Relaxed surfaces of Ba2TaTi3As4O2 (Cmmm)

Miller indices refer to the conventional cell with roughly a = 8.1 Å, b = 8.1 Å, c = 7.4 Å. A slab's termination, or an adsorbate's site, needn't be the most stable one. Unless it was free, the lattice is the bulk crystal's, which may come from another functional.

A (001) slab with As4TaTi3O2 beyond the crystal's formula (16 As, 6 Ba, 8 O, 4 Ta and 12 Ti atoms), relaxed in r2SCAN:
46
Lattice="8.1273 0 0 0 8.149 0 0 0 30.6281" pbc="T T F"
Ba 0.001 6.094 8.356
As 2.013 4.12 9.877
As 6.119 4.119 9.87
As 1.963 8.11 9.861
As 6.167 8.109 9.873
Ta 4.059 4.081 11.534
Ti 2.034 2.019 11.572
O 4.065 2.019 11.632
Ti 6.103 2.045 11.571
Ti 4.026 8.148 11.562
Ta 8.122 0.008 11.689
Ti 8.091 4.072 11.707
Ti 2.042 6.133 11.693
Ti 6.095 6.104 11.698
O 0.001 2.061 11.792
O 4.065 6.135 11.755
O 0.001 6.092 11.902
As 2.056 0.031 13.432
As 6.082 0.029 13.43
As 6.044 4.046 13.43
As 2.086 4.05 13.42
Ba 0.006 2.043 15.31
Ba 4.068 2.042 15.311
Ba 0.005 6.108 15.31
Ba 4.068 6.113 15.31
As 2.056 0.031 17.188
As 6.082 0.029 17.191
As 6.043 4.046 17.191
As 2.086 4.051 17.201
O 0.001 6.092 18.718
O 0.001 2.061 18.827
Ta 8.122 0.008 18.931
Ti 8.091 4.072 18.913
Ti 2.042 6.132 18.928
O 4.065 6.135 18.866
Ti 6.095 6.105 18.923
Ti 2.034 2.018 19.048
O 4.065 2.019 18.99
Ti 6.103 2.045 19.05
Ta 4.058 4.081 19.087
Ti 4.027 8.148 19.059
As 2.012 4.12 20.744
As 6.119 4.119 20.75
As 6.167 8.109 20.748
As 1.962 8.11 20.759
Ba 0.001 6.094 22.264

A (001) slab (16 As, 8 Ba, 8 O, 4 Ta and 12 Ti atoms), relaxed in r2SCAN:
48
Lattice="8.1273 0 0 0 8.149 0 0 0 30.6281" pbc="T T F"
Ba 0.004 2.07 8.482
Ba 4.067 6.145 8.482
As 2.01 0.002 9.821
As 6.127 0.002 9.827
As 2.063 4.077 9.827
As 6.073 4.076 9.821
O 0.004 2.067 11.543
O 4.067 6.142 11.543
Ti 4.025 0.015 11.622
Ti 2.051 2.035 11.622
Ti 6.091 2.05 11.629
Ta 4.061 4.065 11.631
Ti 8.089 4.089 11.622
Ti 2.027 6.125 11.629
Ti 6.114 6.109 11.622
Ta 8.124 8.14 11.631
O 4.068 2.015 11.69
O 0.004 6.09 11.69
As 2.021 0.006 13.411
As 6.108 0.002 13.404
As 2.045 4.077 13.404
As 6.085 4.08 13.411
Ba 0.003 2.037 15.349
Ba 4.067 2.037 15.279
Ba 0.003 6.112 15.279
Ba 4.067 6.112 15.349
As 2.045 4.072 17.224
As 6.085 4.069 17.217
As 2.021 8.143 17.217
As 6.108 8.147 17.224
O 0.004 2.059 18.939
O 4.068 6.134 18.939
Ta 8.124 0.009 18.997
Ti 2.027 2.024 18.999
Ti 6.114 2.04 19.006
Ta 4.061 4.084 18.997
Ti 8.089 4.06 19.006
Ti 2.051 6.114 19.006
Ti 6.091 6.099 18.999
Ti 4.025 8.134 19.006
O 4.067 2.007 19.086
O 0.004 6.082 19.086
As 2.063 4.072 20.801
As 6.073 4.073 20.807
As 2.01 8.147 20.807
As 6.127 8.147 20.801
Ba 4.067 2.004 22.146
Ba 0.004 6.079 22.146

A (001) slab with As4TaTi3O2 beyond the crystal's formula (32 As, 14 Ba, 16 O, 8 Ta and 24 Ti atoms), relaxed in r2SCAN:
94
Lattice="11.5091 0 0 0.0306 11.5091 0 0 0 30.6281" pbc="T T F"
Ba 4.467 4.135 8.406
Ba 9.924 10.205 8.412
Ba 1.491 7.22 8.489
As 1.5 4.325 9.819
As 4.368 7.108 9.822
As 10.108 7.236 9.828
As 1.384 10.1 9.821
As 4.353 1.414 9.865
As 10.08 1.422 9.868
As 7.197 4.316 9.852
As 7.196 10.105 9.858
Ta 5.745 0.001 11.589
Ti 0.028 2.878 11.566
Ti 8.618 2.908 11.594
O 10.076 4.299 11.65
Ti 8.65 5.747 11.565
Ta 11.521 5.749 11.607
Ta 5.794 5.754 11.643
O 1.478 7.211 11.624
Ti 5.779 8.629 11.574
Ti 2.867 8.669 11.614
Ti 2.9 11.497 11.581
Ti 8.614 0.008 11.688
Ta 11.5 0.022 11.654
O 1.464 1.453 11.725
Ti 2.873 2.884 11.653
Ti 5.795 2.877 11.68
Ti 2.9 5.732 11.685
O 7.233 7.212 11.716
Ti 11.525 8.639 11.69
Ti 8.6 8.677 11.657
O 4.319 10.049 11.661
O 7.214 1.455 11.777
O 4.324 4.291 11.764
O 10.069 10.061 11.766
As 4.323 1.402 13.422
As 10.102 1.455 13.424
As 1.425 4.328 13.415
As 7.231 4.341 13.425
As 4.342 7.198 13.408
As 10.107 7.163 13.407
As 1.473 10.074 13.421
As 7.177 10.068 13.43
Ba 1.45 1.437 15.31
Ba 7.202 1.44 15.31
Ba 4.334 4.311 15.309
Ba 10.09 4.317 15.309
Ba 1.466 7.19 15.311
Ba 7.214 7.194 15.31
Ba 4.341 10.064 15.309
Ba 10.094 10.065 15.31
As 4.323 1.403 17.197
As 10.102 1.456 17.196
As 1.426 4.329 17.205
As 7.231 4.341 17.194
As 4.342 7.198 17.212
As 10.107 7.163 17.212
As 1.473 10.075 17.199
As 7.177 10.068 17.189
O 7.214 1.456 18.843
Ti 8.614 0.009 18.931
O 1.464 1.454 18.896
Ti 5.795 2.878 18.94
O 4.325 4.292 18.859
Ti 2.9 5.733 18.935
O 7.233 7.213 18.904
Ti 11.525 8.64 18.93
O 10.069 10.062 18.853
Ta 5.745 0.001 19.03
Ta 11.501 0.022 18.966
Ti 2.873 2.884 18.968
Ti 8.618 2.909 19.026
O 10.076 4.3 18.969
Ta 5.794 5.755 18.977
Ta 11.522 5.75 19.012
O 1.478 7.212 18.994
Ti 5.778 8.63 19.046
Ti 2.867 8.67 19.007
Ti 8.599 8.678 18.962
O 4.319 10.05 18.958
Ti 2.9 11.498 19.04
Ti 0.028 2.879 19.054
Ti 8.65 5.748 19.054
As 4.354 1.414 20.756
As 10.08 1.423 20.752
As 1.499 4.326 20.801
As 7.198 4.317 20.768
As 4.368 7.11 20.798
As 10.108 7.236 20.791
As 1.384 10.101 20.799
As 7.196 10.107 20.761
Ba 1.491 7.221 22.132
Ba 4.467 4.136 22.212
Ba 9.924 10.205 22.207

A (001) slab with As2 beyond the crystal's formula (34 As, 16 Ba, 16 O, 8 Ta and 24 Ti atoms), relaxed in r2SCAN:
98
Lattice="11.5091 0 0 0.0306 11.5091 0 0 0 34.4688" pbc="T T F"
As 4.335 1.423 9.208
Ba 1.263 1.447 10.248
Ba 4.319 4.495 10.248
Ba 7.394 1.45 10.271
Ba 4.331 9.873 10.271
As 1.435 4.331 11.741
As 7.185 4.336 11.742
As 1.446 10.09 11.742
As 7.218 10.073 11.735
As 4.326 1.432 11.769
As 10.092 1.422 11.818
As 4.352 7.176 11.818
As 10.109 7.173 11.765
O 7.219 1.452 13.531
Ti 8.659 5.751 13.492
Ta 11.503 5.776 13.461
Ti 0.027 8.62 13.492
Ti 8.652 8.635 13.49
O 4.329 10.049 13.531
Ta 5.808 11.486 13.545
O 1.459 1.455 13.566
Ti 0.007 2.883 13.572
Ti 2.831 2.931 13.571
Ti 5.785 2.89 13.556
Ti 8.618 2.916 13.561
O 4.311 4.299 13.566
O 10.069 4.303 13.628
Ti 2.887 5.755 13.572
Ta 5.789 5.759 13.574
O 1.471 7.207 13.628
O 7.243 7.205 13.632
Ti 5.801 8.623 13.559
Ti 2.862 8.654 13.561
O 10.086 10.04 13.632
Ti 2.896 11.487 13.556
Ti 8.672 11.486 13.559
Ta 11.535 11.49 13.574
As 4.328 1.43 15.314
As 10.08 1.426 15.34
As 1.442 4.324 15.341
As 7.196 4.315 15.346
As 4.347 7.187 15.34
As 10.108 7.175 15.315
As 1.467 10.079 15.346
As 7.207 10.083 15.336
Ba 1.448 1.443 17.232
Ba 7.194 1.436 17.231
Ba 4.323 4.311 17.232
Ba 10.088 4.316 17.232
Ba 1.458 7.187 17.232
Ba 7.221 7.189 17.232
Ba 4.346 10.073 17.231
Ba 10.102 10.062 17.232
As 4.328 1.43 19.149
As 10.08 1.427 19.123
As 1.441 4.325 19.122
As 7.196 4.314 19.117
As 4.347 7.188 19.123
As 10.108 7.174 19.148
As 1.467 10.079 19.117
As 7.207 10.084 19.127
O 10.068 4.303 20.835
O 1.471 7.207 20.835
O 7.243 7.205 20.831
O 10.086 10.04 20.831
O 1.459 1.455 20.896
O 7.219 1.453 20.933
Ti 0.007 2.883 20.891
Ti 2.831 2.931 20.892
Ti 5.785 2.89 20.907
Ti 8.617 2.916 20.902
O 4.311 4.299 20.896
Ti 2.887 5.756 20.891
Ta 5.789 5.759 20.889
Ti 5.801 8.623 20.905
Ti 2.862 8.654 20.902
O 4.329 10.049 20.933
Ti 2.896 11.487 20.907
Ta 5.808 11.486 20.918
Ti 8.672 11.486 20.905
Ta 11.535 11.49 20.889
Ti 8.658 5.751 20.971
Ta 11.502 5.777 21.003
Ti 0.027 8.621 20.971
Ti 8.652 8.634 20.973
As 10.092 1.422 22.645
As 4.352 7.175 22.645
As 4.326 1.433 22.694
As 1.435 4.331 22.722
As 7.185 4.336 22.721
As 10.109 7.174 22.699
As 1.446 10.09 22.721
As 7.218 10.072 22.728
Ba 1.263 1.447 24.216
Ba 7.394 1.45 24.191
Ba 4.319 4.495 24.216
Ba 4.331 9.873 24.191
As 4.335 1.423 25.255

A (001) slab (16 As, 8 Ba, 8 O, 4 Ta and 12 Ti atoms), relaxed in r2SCAN:
48
Lattice="8.1273 0 0 0 8.149 0 0 0 30.6281" pbc="T T F"
Ba 4.066 2.023 8.529
Ba 4.066 6.126 8.529
As 1.982 0 9.81
As 6.155 0 9.807
As 2.035 4.074 9.829
As 6.105 4.074 9.813
O 4.068 2.012 11.545
O 4.068 6.137 11.545
Ta 8.12 0 11.584
Ti 2.024 2.032 11.618
Ti 6.117 2.047 11.611
Ti 8.092 4.074 11.578
Ti 2.024 6.117 11.618
Ti 6.117 6.102 11.611
Ti 4.026 0 11.664
O 0.004 2.062 11.687
Ta 4.065 4.074 11.678
O 0.004 6.087 11.687
As 2.022 0 13.407
As 6.1 0 13.397
As 2.051 4.074 13.406
As 6.087 4.074 13.41
Ba 0.002 2.034 15.311
Ba 4.068 2.034 15.311
Ba 0.002 6.115 15.311
Ba 4.068 6.115 15.311
As 2.022 0 17.215
As 6.1 0 17.224
As 2.051 4.074 17.216
As 6.086 4.074 17.211
O 0.004 2.062 18.935
Ta 4.064 4.074 18.944
O 0.004 6.087 18.935
Ti 4.027 0 18.958
Ta 8.12 0 19.037
Ti 2.024 2.031 19.003
Ti 6.117 2.047 19.011
Ti 8.091 4.074 19.043
Ti 2.024 6.118 19.003
Ti 6.117 6.102 19.011
O 4.068 2.012 19.076
O 4.068 6.137 19.076
As 1.982 0 20.811
As 6.155 0 20.815
As 2.034 4.074 20.793
As 6.104 4.074 20.808
Ba 4.065 2.023 22.093
Ba 4.065 6.126 22.093
